Relaxed point defects in GaAl2P3 (Cmc21)

Each is one defect in a periodic cell, named by the atoms that it adds and removes. Nearby atoms may have rearranged, and its site needn't be the most stable one. Unless it was free, the lattice is the bulk crystal's, which may come from another functional.

Si in place of one P atom (Al24Ga12P35Si, charge +1, atomic moments summing to 1 μB), relaxed in r2SCAN:
72
Lattice="11.5803 0 0 0 0 12.699 5.7902 -10.0271 6.3495" pbc="T T T"
P 1.927 -1.145 2.367
P 5.792 -1.112 2.38
P 9.654 -1.126 2.371
Al 3.874 -2.238 3.179
Al 7.721 -2.234 3.176
Ga 11.575 -2.244 3.187
P 5.797 -5.546 5.512
P 7.717 -2.221 5.549
P 9.654 -5.566 5.553
P 13.506 -5.568 5.552
P 3.865 -2.219 5.55
P 11.576 -2.233 5.557
Ga 5.822 -7.752 6.321
Al 9.656 -7.799 6.335
Al 13.528 -7.797 6.344
Al 3.858 -4.456 6.328
Al 7.719 -4.45 6.335
Ga 11.58 -4.455 6.357
Al 1.92 -1.127 6.357
Ga 5.79 -1.108 6.357
Al 9.647 -1.129 6.367
Si 5.778 -7.791 8.698
P 9.648 -7.801 8.716
P 13.51 -7.802 8.724
P 7.72 -4.457 8.716
P 11.573 -4.457 8.73
P 3.838 -4.445 8.708
P 1.923 -1.127 8.728
P 5.791 -1.107 8.729
P 9.656 -1.125 8.736
Ga 11.58 -8.924 9.543
Al 9.648 -5.572 9.53
Al 13.501 -5.572 9.529
Ga 5.771 -5.493 9.547
Al 3.867 -2.211 9.529
Al 7.719 -2.22 9.527
Ga 11.578 -2.237 9.541
Al 7.78 -8.978 9.574
Al 15.391 -8.962 9.613
P 7.72 -8.918 11.929
P 11.576 -8.913 11.909
P 5.789 -5.565 11.912
P 9.656 -5.564 11.901
P 13.499 -5.573 11.9
P 3.868 -2.22 11.899
P 7.722 -2.22 11.899
P 11.584 -2.233 11.91
P 15.424 -8.921 11.958
Ga 5.783 -7.793 12.718
Al 9.652 -7.788 12.705
Al 13.495 -7.79 12.722
Al 3.84 -4.452 12.69
Ga 11.58 -4.451 12.712
Al 7.729 -4.449 12.696
Al 1.926 -1.107 12.69
Ga 5.795 -1.11 12.706
Al 9.659 -1.103 12.692
P 5.792 -7.792 15.084
P 9.66 -7.799 15.075
P 13.506 -7.803 15.09
P 3.854 -4.459 15.06
P 7.726 -4.456 15.067
P 11.579 -4.461 15.084
Al 7.734 -8.912 15.859
Ga 11.582 -8.913 15.889
Al 15.446 -8.917 15.869
Ga 5.795 -5.556 15.852
Al 9.652 -5.574 15.877
Al 13.51 -5.574 15.878
P 7.734 -8.914 18.226
P 15.46 -8.902 18.245
P 11.594 -8.915 18.26

Si in place of one P atom (Al48Ga24P71Si, charge -1), relaxed in r2SCAN:
144
Lattice="0 -13.3695 6.3495 11.5803 6.6848 6.3495 -11.5803 6.6848 6.3495" pbc="T T T"
P 0.002 -4.455 2.382
P -1.947 -1.137 2.376
P 1.95 -1.135 2.375
P -3.891 2.218 2.378
Si 0.001 2.22 2.381
P 3.892 2.218 2.378
Ga 0.002 -2.217 3.171
Al -1.949 1.105 3.181
Al 1.951 1.105 3.183
P 0 -8.911 5.523
P -1.928 -5.57 5.546
P 1.929 -5.569 5.548
P -3.864 -2.227 5.548
P 3.865 -2.228 5.547
P -7.719 4.46 5.546
P -3.857 4.458 5.549
P 3.857 4.457 5.546
P 7.719 4.461 5.549
P 0.001 -2.219 5.553
P -5.796 1.117 5.551
P -1.945 1.108 5.569
P 1.946 1.11 5.57
P 5.795 1.117 5.551
P 0.001 4.478 5.561
Al -3.856 -4.454 6.347
Al 3.857 -4.454 6.349
Ga 0 -4.447 6.346
Al -7.72 2.233 6.349
Ga 0 2.237 6.324
Al 7.72 2.232 6.348
Al -9.647 5.588 6.348
Ga -5.786 5.574 6.347
Al -1.924 5.574 6.35
Al 1.925 5.573 6.348
Ga 5.785 5.574 6.348
Al 9.647 5.589 6.35
Ga -0.001 -11.135 6.375
Al -1.917 -7.802 6.353
Al 1.917 -7.803 6.352
Ga -5.79 -1.108 6.351
Al -1.933 -1.11 6.353
Al 1.935 -1.11 6.352
Ga 5.79 -1.108 6.351
Al -3.861 2.227 6.352
Al 3.862 2.228 6.353
P -5.788 -7.801 8.733
P -1.928 -7.776 8.727
P 1.93 -7.774 8.726
P 5.79 -7.801 8.733
P -7.712 -4.455 8.716
P 0.001 -4.453 8.724
P 7.714 -4.454 8.715
P -3.868 -4.447 8.723
P 3.87 -4.447 8.725
P -9.647 -1.113 8.713
P -5.788 -1.113 8.726
P -1.928 -1.119 8.731
P 1.93 -1.118 8.729
P 5.791 -1.114 8.726
P 9.648 -1.114 8.714
P -7.711 2.218 8.726
P -3.867 2.226 8.729
P 0.002 2.228 8.713
P 3.867 2.224 8.73
P 7.712 2.218 8.724
P -5.785 5.572 8.726
P -1.928 5.572 8.729
P 1.93 5.573 8.727
P 5.788 5.571 8.726
P -3.844 8.914 8.722
P 0.001 8.914 8.724
P 3.846 8.913 8.723
Al -3.844 -8.916 9.514
Ga 0.002 -8.939 9.518
Al 3.845 -8.916 9.511
Ga -5.789 -5.575 9.529
Al -1.938 -5.565 9.513
Al 1.939 -5.565 9.515
Ga 5.791 -5.574 9.529
Al -7.72 -2.227 9.522
Al -3.863 -2.226 9.525
Ga 0.002 -2.234 9.529
Al 3.865 -2.225 9.523
Al 7.721 -2.228 9.524
Al -9.649 1.114 9.522
Ga -5.791 1.106 9.533
Al -1.926 1.117 9.513
Al 1.928 1.117 9.515
Ga 5.792 1.106 9.533
Al 9.65 1.115 9.519
Al -7.715 4.447 9.516
Ga 0.002 4.45 9.519
Al 7.717 4.446 9.518
Al -3.86 4.457 9.519
Al 3.862 4.457 9.517
Ga -5.773 7.804 9.521
Al -1.923 7.802 9.522
Al 1.924 7.801 9.523
Ga 5.775 7.803 9.522
P -9.651 -5.567 11.868
P -5.791 -5.566 11.904
P -1.929 -5.565 11.893
P 1.929 -5.564 11.895
P 5.791 -5.567 11.903
P 9.651 -5.568 11.866
P -7.722 -2.227 11.898
P -3.866 -2.225 11.9
P 0 -2.225 11.902
P 3.866 -2.226 11.898
P 7.722 -2.227 11.901
P -5.793 1.112 11.907
P -1.928 1.118 11.892
P 1.929 1.119 11.894
P 5.793 1.113 11.907
P -3.863 4.46 11.894
P 0 4.461 11.897
P 3.863 4.46 11.892
P -1.926 7.805 11.898
P 1.926 7.806 11.899
P 0 11.148 11.906
Al -7.733 -4.463 12.7
Al -3.858 -4.456 12.696
Ga 0 -4.453 12.699
Al 3.859 -4.456 12.697
Al 7.733 -4.464 12.699
Ga -5.797 -1.114 12.708
Al -1.931 -1.112 12.693
Al 1.932 -1.113 12.692
Ga 5.796 -1.114 12.708
Al -3.862 2.23 12.691
Ga -0.001 2.234 12.699
Al 3.862 2.231 12.693
Al -1.932 5.575 12.692
Al 1.933 5.574 12.69
Ga -0.001 8.924 12.707
P -1.925 -1.118 15.066
P 1.926 -1.117 15.064
P 0.001 2.231 15.07
Al -3.857 -2.227 15.871
Ga 0.001 -2.23 15.881
Al 3.858 -2.226 15.869
Al -1.937 1.113 15.86
Al 1.938 1.113 15.862
Ga 0.001 4.465 15.867

Si in place of one P atom (Al48Ga24P71Si, atomic moments summing to 0.5 μB), relaxed in r2SCAN:
144
Lattice="0 -13.3695 6.3495 11.5803 6.6848 6.3495 -11.5803 6.6848 6.3495" pbc="T T T"
Si -0.009 2.265 2.346
P 0.001 -4.474 2.378
P -1.937 -1.163 2.371
P 1.933 -1.156 2.368
P -3.83 2.218 2.375
P 3.832 2.224 2.371
Ga -0.001 -2.255 3.182
Al -1.937 1.031 3.223
Al 1.948 1.038 3.224
P 0.001 -8.902 5.511
P -1.931 -5.567 5.544
P 1.928 -5.566 5.546
P 3.859 -2.226 5.549
P -7.717 4.46 5.545
P -3.857 4.46 5.549
P 7.717 4.461 5.548
P -3.863 -2.227 5.551
P -0.002 -2.228 5.557
P -5.79 1.114 5.553
P -1.937 1.103 5.584
P 1.931 1.108 5.582
P 5.786 1.116 5.554
P 0.001 4.482 5.568
P 3.856 4.463 5.55
Ga 0.003 -11.122 6.333
Al -1.917 -7.798 6.344
Al 1.92 -7.798 6.343
Al -3.859 -4.456 6.348
Al 3.857 -4.455 6.349
Al -7.721 2.233 6.346
Al 7.72 2.233 6.346
Al -9.65 5.581 6.338
Ga -5.789 5.576 6.346
Ga 5.788 5.577 6.349
Al 9.651 5.581 6.34
Ga -0.002 -4.456 6.351
Ga -5.791 -1.112 6.355
Al -1.932 -1.122 6.367
Al 1.928 -1.121 6.363
Ga 5.785 -1.11 6.356
Al -3.865 2.234 6.355
Al 3.862 2.238 6.357
Ga -0.004 2.253 6.351
Al -1.928 5.581 6.353
Al 1.927 5.582 6.357
P -5.78 -7.805 8.73
P -1.928 -7.771 8.72
P 1.928 -7.767 8.722
P 5.784 -7.803 8.73
P -7.71 -4.459 8.715
P 7.716 -4.458 8.715
P -3.867 -4.448 8.722
P 0.003 -4.449 8.726
P 3.869 -4.449 8.724
P -9.644 -1.117 8.709
P -5.788 -1.116 8.727
P -1.927 -1.12 8.737
P 1.929 -1.117 8.734
P 5.79 -1.114 8.729
P 9.647 -1.119 8.712
P -7.712 2.214 8.722
P -3.868 2.228 8.728
P -0.002 2.232 8.727
P 3.865 2.226 8.729
P 7.71 2.212 8.722
P -5.795 5.57 8.724
P -1.931 5.571 8.728
P 1.931 5.57 8.73
P 5.795 5.567 8.726
P -3.872 8.914 8.72
P 0.002 8.911 8.724
P 3.873 8.91 8.722
Al -3.835 -8.913 9.519
Ga 0.007 -8.903 9.535
Al 3.839 -8.906 9.52
Ga -5.785 -5.576 9.526
Al -1.934 -5.557 9.515
Al 1.938 -5.556 9.518
Ga 5.791 -5.574 9.528
Al -7.72 -2.231 9.518
Al -3.863 -2.227 9.525
Ga 0.002 -2.232 9.534
Al 3.866 -2.227 9.523
Al 7.722 -2.232 9.521
Al -9.646 1.105 9.52
Ga -5.789 1.103 9.533
Al -1.932 1.115 9.52
Al 1.927 1.116 9.521
Ga 5.789 1.104 9.533
Al 9.646 1.105 9.519
Al -7.712 4.435 9.524
Al 7.713 4.431 9.525
Al -3.862 4.457 9.523
Ga 0 4.455 9.53
Al 3.862 4.456 9.523
Ga -5.8 7.793 9.53
Al -1.934 7.798 9.523
Al 1.935 7.797 9.525
Ga 5.804 7.79 9.53
P -9.651 -5.572 11.864
P -5.794 -5.567 11.901
P -1.93 -5.562 11.894
P 1.93 -5.561 11.897
P 5.795 -5.564 11.905
P 9.655 -5.572 11.865
P -7.721 -2.224 11.895
P -3.866 -2.223 11.899
P 0 -2.224 11.904
P 3.867 -2.223 11.897
P 7.722 -2.224 11.899
P -5.794 1.114 11.905
P -1.931 1.118 11.895
P 1.927 1.119 11.896
P 5.791 1.113 11.905
P -3.87 4.463 11.895
P -0.003 4.462 11.902
P 3.865 4.459 11.895
P -1.929 7.805 11.896
P 1.929 7.804 11.897
P 0.001 11.141 11.903
Al -7.737 -4.456 12.686
Al -3.862 -4.452 12.692
Al 7.74 -4.458 12.69
Ga -0.001 -4.449 12.699
Al 3.862 -4.45 12.694
Ga -5.795 -1.112 12.703
Al -1.932 -1.112 12.691
Al 1.932 -1.112 12.69
Ga 5.795 -1.112 12.705
Al -3.863 2.232 12.691
Ga -0.002 2.234 12.699
Al 3.861 2.23 12.692
Al -1.937 5.576 12.69
Al 1.933 5.573 12.688
Ga 0 8.917 12.704
P -1.926 -1.123 15.064
P 1.93 -1.123 15.063
P 0.003 2.229 15.068
Al -3.862 -2.225 15.871
Ga 0.002 -2.233 15.877
Al 3.865 -2.228 15.868
Al -1.933 1.109 15.853
Al 1.939 1.108 15.852
Ga 0.003 4.465 15.855
